Relaxed structures: I4/mmm Ba2HfS4(110) on P63/mmc WSe2(0001)

2 cells of Ba2HfS4(110) on 12 of WSe2(0001), with [1-11] along [5-4-10]; the film is strained by +3.7% and −0.4% in the plane and −1.4% along its normal. The learned potential PET-MAD placed the film on the substrate, for up to three pairs of terminations. DFT then relaxed up to 6 Å on each side of the interface, with the rest of the substrate held and the rest of the film rigid, and the same atoms of each slab alone.

The interface (28 Ba, 14 Hf, 56 S, 96 Se and 48 W atoms), relaxed in r2SCAN+rVV10:
242
Lattice="-1.6497 8.5719 0 -13.1973 0 0 0 0 64" pbc="T T F"
Se -11.541 0.946 7.384
Se -8.242 0.946 7.384
Se -4.942 0.946 7.384
Se -1.643 0.946 7.384
Se -13.191 3.803 7.384
Se -9.892 3.803 7.384
Se -6.592 3.803 7.384
Se -3.293 3.803 7.384
Se -11.541 6.66 7.384
Se -8.242 6.66 7.384
Se -4.942 6.66 7.384
Se -1.643 6.66 7.384
W -13.193 1.898 9.048
W -9.894 1.898 9.048
W -6.595 1.898 9.048
W -3.296 1.898 9.048
W -11.544 4.755 9.048
W -8.245 4.755 9.048
W -4.945 4.755 9.048
W -1.646 4.755 9.048
W -13.194 7.613 9.048
W -9.894 7.613 9.048
W -6.595 7.613 9.048
W -3.296 7.613 9.048
Se -11.544 0.945 10.708
Se -8.245 0.945 10.708
Se -4.945 0.945 10.708
Se -1.646 0.945 10.708
Se -13.193 3.802 10.708
Se -9.894 3.802 10.708
Se -6.595 3.802 10.708
Se -3.296 3.802 10.708
Se -11.544 6.66 10.708
Se -8.245 6.66 10.708
Se -4.945 6.66 10.708
Se -1.646 6.66 10.708
Se -13.197 1.905 14.024
Se -9.898 1.905 14.024
Se -6.599 1.905 14.024
Se -3.299 1.905 14.024
Se -11.548 4.762 14.024
Se -8.248 4.762 14.024
Se -4.949 4.762 14.024
Se -1.65 4.762 14.024
Se -13.197 7.619 14.024
Se -9.898 7.619 14.024
Se -6.599 7.619 14.024
Se -3.299 7.619 14.024
W -11.548 0.952 15.691
W -8.248 0.952 15.691
W -4.949 0.952 15.691
W -1.65 0.952 15.691
W -13.197 3.81 15.691
W -9.898 3.81 15.691
W -6.599 3.81 15.691
W -3.299 3.81 15.691
W -11.548 6.667 15.691
W -8.248 6.667 15.691
W -4.949 6.667 15.691
W -1.65 6.667 15.691
Se -13.197 1.905 17.357
Se -9.898 1.905 17.357
Se -6.599 1.905 17.357
Se -3.299 1.905 17.357
Se -11.548 4.762 17.357
Se -8.248 4.762 17.357
Se -4.949 4.762 17.357
Se -1.65 4.762 17.357
Se -13.197 7.619 17.357
Se -9.898 7.619 17.357
Se -6.599 7.619 17.357
Se -3.299 7.619 17.357
Se -11.548 0.952 20.566
Se -8.248 0.952 20.566
Se -4.949 0.952 20.566
Se -1.65 0.952 20.566
Se -13.197 3.81 20.566
Se -9.898 3.81 20.566
Se -6.599 3.81 20.566
Se -3.299 3.81 20.566
Se -11.548 6.667 20.566
Se -8.248 6.667 20.566
Se -4.949 6.667 20.566
Se -1.65 6.667 20.566
W -13.197 1.905 22.232
W -9.898 1.905 22.232
W -6.599 1.905 22.232
W -3.299 1.905 22.232
W -11.548 4.762 22.232
W -8.248 4.762 22.232
W -4.949 4.762 22.232
W -1.65 4.762 22.232
W -13.197 7.619 22.232
W -9.898 7.619 22.232
W -6.599 7.619 22.232
W -3.299 7.619 22.232
Se -11.548 0.952 23.898
Se -8.248 0.952 23.898
Se -4.949 0.952 23.898
Se -1.65 0.952 23.898
Se -13.197 3.81 23.898
Se -9.898 3.81 23.898
Se -6.599 3.81 23.898
Se -3.299 3.81 23.898
Se -11.548 6.667 23.898
Se -8.248 6.667 23.898
Se -4.949 6.667 23.898
Se -1.65 6.667 23.898
Se -13.249 1.943 27.149
Se -9.943 1.949 27.16
Se -6.645 1.949 27.184
Se -3.356 1.957 27.175
Se -11.589 4.823 27.156
Se -8.287 4.818 27.177
Se -4.997 4.815 27.193
Se -1.705 4.812 27.171
Se -13.247 7.656 27.176
Se -9.94 7.669 27.183
Se -6.64 7.663 27.196
Se -3.354 7.657 27.189
W -11.604 0.998 28.822
W -8.302 1.001 28.849
W -1.7 1.009 28.829
W -13.234 3.849 28.809
W -9.95 3.864 28.82
W -6.651 3.855 28.846
W -11.594 6.715 28.845
W -4.993 1.001 28.851
W -3.346 3.856 28.852
W -8.297 6.716 28.855
W -4.998 6.712 28.871
W -1.696 6.711 28.852
Se -13.245 1.957 30.493
Se -9.974 1.969 30.469
Se -6.645 1.952 30.512
Se -3.339 1.953 30.516
Se -11.598 4.802 30.498
Se -8.308 4.802 30.516
Se -5.006 4.793 30.52
Se -1.662 4.788 30.484
Se -13.242 7.675 30.517
Se -9.949 7.668 30.515
Se -6.652 7.673 30.533
Se -3.34 7.691 30.509
S -8.668 1.254 33.21
S -3.001 5.697 33.194
Hf -10.273 0.127 34.516
S -12.108 1.828 34.508
S -3.498 2.209 34.486
Hf -4.538 4.484 34.503
S -6.456 6.06 34.52
S -10.997 6.39 34.461
Ba -6.233 0.218 34.72
Ba -9.034 4 34.659
Ba -13.734 4.504 34.678
Ba -3.188 8.389 34.682
S -6.345 3.075 36.06
S -13.771 7.372 36.061
S -9.215 0.869 36.498
S -3.491 5.24 36.485
Hf -7.606 2.146 37.932
Hf -1.849 6.453 37.933
S -6.096 0.067 38.003
Ba -11.898 1.727 37.997
Ba -3.553 2.424 37.996
S -9.167 4.184 37.955
S -13.56 4.346 37.968
Ba -6.163 5.994 38.006
Ba -11.004 6.659 38.002
S -3.365 8.517 37.969
S -9.099 1.06 39.685
S -6.211 3.2 39.688
S -3.325 5.346 39.685
S -13.634 7.486 39.688
Ba -6.36 0.313 41.402
S -12.054 2.046 41.404
S -3.257 2.216 41.403
Ba -8.951 3.948 41.404
Hf -4.765 4.276 41.403
Ba -13.783 4.599 41.402
S -6.28 6.332 41.404
S -10.68 6.502 41.403
Ba -3.177 8.234 41.404
Hf -12.189 8.561 41.403
S -9.098 1.057 43.121
S -6.212 3.203 43.118
S -3.324 5.343 43.121
S -13.635 7.489 43.118
S -6.144 0.073 44.837
Ba -11.838 1.805 44.837
Hf -7.652 2.133 44.836
Ba -3.473 2.456 44.836
S -9.167 4.189 44.837
S -13.567 4.359 44.837
Ba -6.064 6.091 44.837
Hf -1.878 6.419 44.836
Ba -10.896 6.742 44.836
S -3.393 8.475 44.837
S -9.099 1.06 46.551
S -6.211 3.2 46.555
S -3.325 5.346 46.551
S -13.634 7.486 46.555
Ba -6.36 0.313 48.269
S -12.054 2.046 48.271
S -3.257 2.216 48.27
Ba -8.951 3.948 48.27
Hf -4.765 4.276 48.27
Ba -13.783 4.599 48.269
S -6.28 6.332 48.271
S -10.68 6.502 48.27
Ba -3.177 8.234 48.27
Hf -12.189 8.561 48.27
S -9.098 1.057 49.988
S -6.212 3.203 49.985
S -3.324 5.343 49.988
S -13.635 7.489 49.985
S -6.136 0.053 51.664
Ba -11.921 1.724 51.654
Hf -7.61 2.157 51.733
Ba -3.564 2.405 51.668
S -9.158 4.207 51.682
S -13.56 4.339 51.664
Ba -6.147 6.01 51.654
Hf -1.836 6.443 51.733
Ba -10.987 6.691 51.668
S -3.385 8.493 51.682
S -9.246 0.93 53.2
S -3.472 5.216 53.2
S -6.375 3.045 53.653
S -13.799 7.33 53.653
Ba -6.439 0.137 54.924
Ba -9.117 3.925 54.931
Ba -13.862 4.423 54.924
Ba -3.343 8.211 54.931
S -12.164 1.839 55.056
S -3.478 2.175 55.093
S -6.39 6.125 55.056
S -10.902 6.461 55.093
Hf -10.325 0.15 55.16
Hf -4.552 4.436 55.16
S -8.855 1.249 56.647
S -3.082 5.535 56.647

The strained slab of I4/mmm Ba2HfS4(110) alone (28 Ba, 14 Hf and 56 S atoms), relaxed in r2SCAN+rVV10:
98
Lattice="-1.6497 8.5719 0 -13.1973 0 0 0 0 38.4" pbc="T T F"
S -8.857 1.269 7.388
S -3.083 5.554 7.388
Hf -10.321 0.173 8.87
Hf -4.547 4.458 8.87
S -12.19 1.834 8.99
S -3.497 2.181 8.967
S -6.416 6.119 8.989
S -10.921 6.467 8.966
Ba -6.435 0.163 9.11
Ba -9.106 3.949 9.108
Ba -13.858 4.449 9.11
Ba -3.333 8.234 9.108
S -6.379 3.067 10.407
S -13.802 7.353 10.407
S -9.236 0.97 10.819
S -3.462 5.255 10.819
Hf -7.617 2.171 12.314
Hf -1.843 6.457 12.314
S -6.148 0.064 12.374
Ba -11.93 1.733 12.373
Ba -3.567 2.421 12.356
S -9.167 4.216 12.367
S -13.572 4.349 12.374
Ba -6.156 6.019 12.373
Ba -10.991 6.706 12.356
S -3.393 8.501 12.367
S -9.102 1.074 14.052
S -6.214 3.214 14.056
S -3.328 5.36 14.052
S -13.638 7.5 14.056
Hf -10.543 0.004 15.77
Ba -6.363 0.328 15.77
S -12.057 2.06 15.771
S -3.26 2.23 15.771
Ba -8.954 3.962 15.771
Hf -4.769 4.29 15.77
Ba -13.786 4.613 15.77
S -6.284 6.346 15.771
S -10.684 6.516 15.771
Ba -3.181 8.248 15.771
S -9.101 1.071 17.489
S -6.215 3.217 17.485
S -3.327 5.357 17.489
S -13.638 7.503 17.485
S -6.147 0.087 19.204
Ba -11.841 1.819 19.204
Hf -7.656 2.147 19.204
Ba -3.476 2.47 19.203
S -9.17 4.203 19.204
S -13.571 4.373 19.204
Ba -6.067 6.105 19.204
Hf -1.882 6.433 19.204
Ba -10.899 6.756 19.203
S -3.397 8.489 19.204
S -9.102 1.074 20.919
S -6.214 3.214 20.922
S -3.328 5.36 20.919
S -13.638 7.5 20.922
Hf -10.543 0.004 22.637
Ba -6.363 0.328 22.636
S -12.057 2.06 22.638
S -3.26 2.23 22.637
Ba -8.954 3.962 22.638
Hf -4.769 4.29 22.637
Ba -13.786 4.613 22.636
S -6.284 6.346 22.638
S -10.684 6.516 22.637
Ba -3.181 8.248 22.638
S -9.101 1.071 24.355
S -6.215 3.217 24.352
S -3.327 5.357 24.355
S -13.638 7.503 24.352
S -6.139 0.067 26.031
Ba -11.925 1.738 26.021
Ba -3.567 2.419 26.035
S -9.162 4.221 26.049
S -13.563 4.353 26.031
Ba -6.151 6.024 26.021
Ba -10.99 6.705 26.035
S -3.388 8.507 26.049
Hf -7.614 2.171 26.1
Hf -1.84 6.457 26.1
S -9.249 0.944 27.567
S -3.476 5.23 27.567
S -6.379 3.059 28.02
S -13.802 7.345 28.02
Ba -6.442 0.151 29.291
Ba -9.12 3.939 29.298
Ba -13.866 4.437 29.291
Ba -3.346 8.225 29.298
S -12.167 1.854 29.423
S -6.394 6.14 29.423
Hf -10.329 0.164 29.527
S -3.482 2.19 29.46
Hf -4.555 4.45 29.527
S -10.905 6.476 29.46
S -8.859 1.263 31.014
S -3.085 5.549 31.014
